Relaxed structures from a DFT study of B at the coincidence interface of Cu(111) with bcc Ta(110)

They can include metastable forms and reference structures, such as a clean host or a free molecule. Learned potentials proposed many of the starting structures, and made any amorphous part.

A slab (BCu98Ta40), relaxed in r2SCAN with the first 24 atoms held:
139
Lattice="7.5846 4.379 0 -2.5282 8.7579 0 0 0 34.55" pbc="T T F"
Ta 2.571 2.145 13.294
Ta 0.338 3.872 13.345
Ta 3.619 4.77 13.299
Ta 6.896 5.652 13.312
Ta 4.634 7.392 13.348
Ta -0.975 8.268 13.334
Ta 3.338 11.817 13.331
Ta 1.357 6.507 13.406
Ta 2.33 9.189 13.396
Ta 5.619 10.016 13.38
Cu 1.108 2.26 15.534
Cu 3.913 2.434 15.518
Cu 2.27 4.449 15.52
Cu 5.094 4.63 15.534
Cu 7.554 4.444 15.601
Cu 3.554 6.615 15.607
Cu 6.22 6.824 15.617
Cu 0.084 9.008 15.596
Cu -1.296 6.775 15.698
Cu 4.904 8.844 15.705
Cu 3.815 10.988 15.722
Cu -0.196 4.642 15.753
Cu 1.112 6.769 15.916
Cu 2.482 8.844 15.901
Ta 0.951 1.712 6.494
Ta 4.236 2.576 6.497
Ta 1.959 4.341 6.498
Ta 5.245 5.207 6.495
Ta -0.32 6.087 6.509
Ta 2.972 6.966 6.508
Ta 6.254 7.838 6.503
Ta 0.695 8.709 6.507
Ta 3.988 9.589 6.51
Ta 4.999 12.217 6.502
Ta 2.593 2.144 8.711
Ta 0.312 3.901 8.725
Ta 3.601 4.774 8.712
Ta 6.89 5.65 8.712
Ta 1.326 6.526 8.744
Ta 4.611 7.402 8.733
Ta -0.944 8.273 8.732
Ta 2.342 9.15 8.742
Ta 5.626 10.027 8.744
Ta 3.355 11.777 8.721
Ta 0.956 1.706 11.03
Ta 4.232 2.579 11.036
Ta 1.962 4.342 11.039
Ta 5.24 5.212 11.033
Ta -0.312 6.077 11.093
Ta 2.966 6.973 11.077
Ta 6.252 7.836 11.064
Ta 0.702 8.704 11.075
Ta 3.981 9.597 11.086
Ta 5.002 12.217 11.054
Cu 3.725 3.843 17.623
Cu -0.078 1.615 17.685
Cu 2.477 1.67 17.658
Cu 1.165 3.797 17.708
Cu 6.258 3.813 17.7
Cu 4.981 5.998 17.694
Cu -1.308 8.218 17.735
Cu 2.439 5.961 17.789
Cu 3.729 8.134 17.84
Cu 6.23 8.172 17.798
Cu 2.458 10.405 17.782
Cu 5.003 10.356 17.796
Cu -0.108 5.993 17.877
Cu 1.172 8.214 17.88
Cu 1.208 0.917 19.774
Cu -0.065 3.078 19.819
Cu 2.469 3.103 19.762
Cu 4.987 3.107 19.784
Cu 3.729 5.27 19.797
Cu 6.261 5.281 19.782
Cu 3.711 9.646 19.837
Cu 1.184 9.679 19.836
Cu 4.988 11.852 19.8
Cu -1.353 5.256 19.888
Cu 1.184 5.256 19.856
Cu 2.445 7.44 19.87
Cu 4.986 7.442 19.858
Cu -0.091 7.466 19.878
Cu 1.201 2.37 21.873
Cu 3.72 2.377 21.858
Cu -0.077 4.537 21.932
Cu 2.453 4.549 21.885
Cu 4.992 4.559 21.857
Cu 7.527 4.564 21.855
Cu -1.348 6.741 21.918
Cu 1.177 6.725 21.922
Cu 3.713 6.726 21.912
Cu 6.251 6.735 21.9
Cu -0.076 8.941 21.892
Cu 2.446 8.918 21.887
Cu 4.967 8.92 21.92
Cu 3.723 11.125 21.858
Cu 2.458 1.645 23.946
Cu 3.713 3.827 23.926
Cu 6.267 3.837 23.903
Cu 2.46 10.382 23.891
Cu -0.069 1.64 23.952
Cu 1.204 3.808 23.999
Cu -0.085 6.001 23.989
Cu 2.442 6 23.976
Cu 4.978 6 23.965
Cu -1.332 8.212 23.957
Cu 1.183 8.191 23.953
Cu 3.704 8.189 23.973
Cu 6.234 8.194 23.983
Cu 4.972 10.392 23.967
Cu 5.023 3.096 25.886
Cu 1.181 0.922 26.015
Cu -0.083 3.084 26.036
Cu -1.357 5.283 26.038
Cu 1.178 5.257 26.048
Cu 3.694 5.27 26.024
Cu 6.226 5.269 26.019
Cu -0.076 7.486 26.03
Cu 2.437 7.456 26.036
Cu 4.963 7.46 26.031
Cu 3.71 9.649 26.016
Cu 1.194 9.65 25.966
Cu 4.995 11.861 26.007
Cu 2.523 3.055 26.136
B 1.846 10.861 27.525
Cu 4.85 4.346 28.034
Cu 1.056 2.373 28.115
Cu 7.484 4.541 28.053
Cu -0.137 4.551 28.08
Cu 2.348 4.578 28.14
Cu 3.683 6.703 28.072
Cu 6.162 6.67 28.062
Cu -1.322 6.767 28.067
Cu 1.162 6.765 28.076
Cu 2.43 8.942 28.103
Cu 4.969 8.897 28.077
Cu -0.077 9.025 28.068
Cu 3.789 11.094 28.093
Cu 3.286 2.489 29.04

A slab (BCu98Ta40), relaxed in r2SCAN with the first 24 atoms held:
139
Lattice="7.5846 4.379 0 -2.5282 8.7579 0 0 0 34.55" pbc="T T F"
Ta 2.571 2.145 13.294
Ta 0.338 3.872 13.345
Ta 3.619 4.77 13.299
Ta 6.896 5.652 13.312
Ta 4.634 7.392 13.348
Ta -0.975 8.268 13.334
Ta 3.338 11.817 13.331
Ta 1.357 6.507 13.406
Ta 2.33 9.189 13.396
Ta 5.619 10.016 13.38
Cu 1.108 2.26 15.534
Cu 3.913 2.434 15.518
Cu 2.27 4.449 15.52
Cu 5.094 4.63 15.534
Cu 7.554 4.444 15.601
Cu 3.554 6.615 15.607
Cu 6.22 6.824 15.617
Cu 0.084 9.008 15.596
Cu -1.296 6.775 15.698
Cu 4.904 8.844 15.705
Cu 3.815 10.988 15.722
Cu -0.196 4.642 15.753
Cu 1.112 6.769 15.916
Cu 2.482 8.844 15.901
Ta 0.95 1.712 6.494
Ta 4.236 2.577 6.497
Ta 1.959 4.341 6.498
Ta 5.245 5.207 6.495
Ta -0.32 6.086 6.51
Ta 2.972 6.966 6.509
Ta 6.254 7.839 6.503
Ta 0.694 8.709 6.507
Ta 3.988 9.589 6.51
Ta 4.999 12.216 6.501
Ta 2.593 2.144 8.711
Ta 0.312 3.901 8.725
Ta 3.601 4.774 8.712
Ta 6.89 5.65 8.712
Ta 1.326 6.526 8.744
Ta 4.611 7.402 8.734
Ta -0.944 8.273 8.731
Ta 2.342 9.15 8.742
Ta 5.626 10.026 8.744
Ta 3.355 11.777 8.721
Ta 0.956 1.706 11.03
Ta 4.232 2.579 11.037
Ta 1.962 4.342 11.04
Ta 5.24 5.212 11.033
Ta -0.312 6.076 11.094
Ta 2.966 6.974 11.077
Ta 6.251 7.835 11.064
Ta 0.701 8.705 11.075
Ta 3.981 9.598 11.086
Ta 5.001 12.217 11.054
Cu 3.727 3.844 17.623
Cu -0.074 1.615 17.68
Cu 2.478 1.668 17.661
Cu 1.171 3.799 17.702
Cu 6.255 3.81 17.701
Cu 4.982 6.002 17.687
Cu -1.311 8.216 17.738
Cu 2.441 5.966 17.791
Cu 3.726 8.139 17.84
Cu 6.232 8.174 17.793
Cu 2.456 10.404 17.79
Cu 4.999 10.355 17.799
Cu -0.107 5.995 17.878
Cu 1.168 8.217 17.883
Cu 1.209 0.914 19.775
Cu -0.055 3.081 19.802
Cu 2.48 3.102 19.76
Cu 4.99 3.102 19.796
Cu 3.737 5.274 19.791
Cu 6.264 5.28 19.77
Cu 4.989 7.447 19.845
Cu 4.982 11.845 19.807
Cu -1.352 5.255 19.885
Cu 1.193 5.258 19.852
Cu -0.096 7.467 19.884
Cu 2.441 7.453 19.876
Cu 3.708 9.644 19.852
Cu 1.183 9.677 19.853
Cu 7.523 4.555 21.848
Cu 1.218 2.373 21.852
Cu 3.729 2.372 21.887
Cu -0.069 4.541 21.914
Cu 2.472 4.552 21.876
Cu 4.998 4.554 21.853
Cu -1.356 6.733 21.922
Cu 1.175 6.734 21.921
Cu 3.713 6.739 21.887
Cu 6.264 6.741 21.862
Cu -0.081 8.937 21.907
Cu 2.443 8.932 21.929
Cu 4.973 8.915 21.923
Cu 3.716 11.112 21.89
Cu -0.041 1.641 23.901
Cu 3.737 3.82 23.946
Cu 6.256 3.811 23.92
Cu 4.985 6.02 23.892
Cu 2.463 1.632 23.956
Cu 1.214 3.824 23.953
Cu -0.083 6.001 23.982
Cu 2.451 6.011 23.952
Cu -1.348 8.197 23.966
Cu 1.179 8.198 23.984
Cu 3.707 8.195 23.983
Cu 6.251 8.186 23.969
Cu 2.453 10.407 24.003
Cu 4.973 10.372 23.981
Cu 6.281 5.31 25.878
Cu 1.177 0.882 26.024
Cu -0.05 3.095 26.006
Cu 2.473 3.069 26.016
Cu -1.342 5.263 26.039
Cu 1.211 5.265 26.026
Cu 3.724 5.285 25.97
Cu -0.086 7.451 26.034
Cu 2.443 7.456 26.038
Cu 4.976 7.468 26.021
Cu 1.185 9.657 26.039
Cu 4.967 11.823 26.025
Cu 4.991 3.167 26.131
Cu 3.695 9.661 26.052
B 5.115 5.23 27.523
Cu 7.27 4.536 28.035
Cu 3.663 2.238 28.116
Cu 1.173 2.336 28.054
Cu 2.517 4.494 28.07
Cu -0.048 4.558 28.063
Cu -1.387 6.734 28.069
Cu 1.181 6.712 28.07
Cu 3.729 6.684 28.109
Cu 6.27 6.81 28.09
Cu -0.158 8.879 28.067
Cu 2.429 8.863 28.085
Cu 4.971 8.921 28.082
Cu 3.676 11.028 28.144
Cu 4.85 4.124 29.05
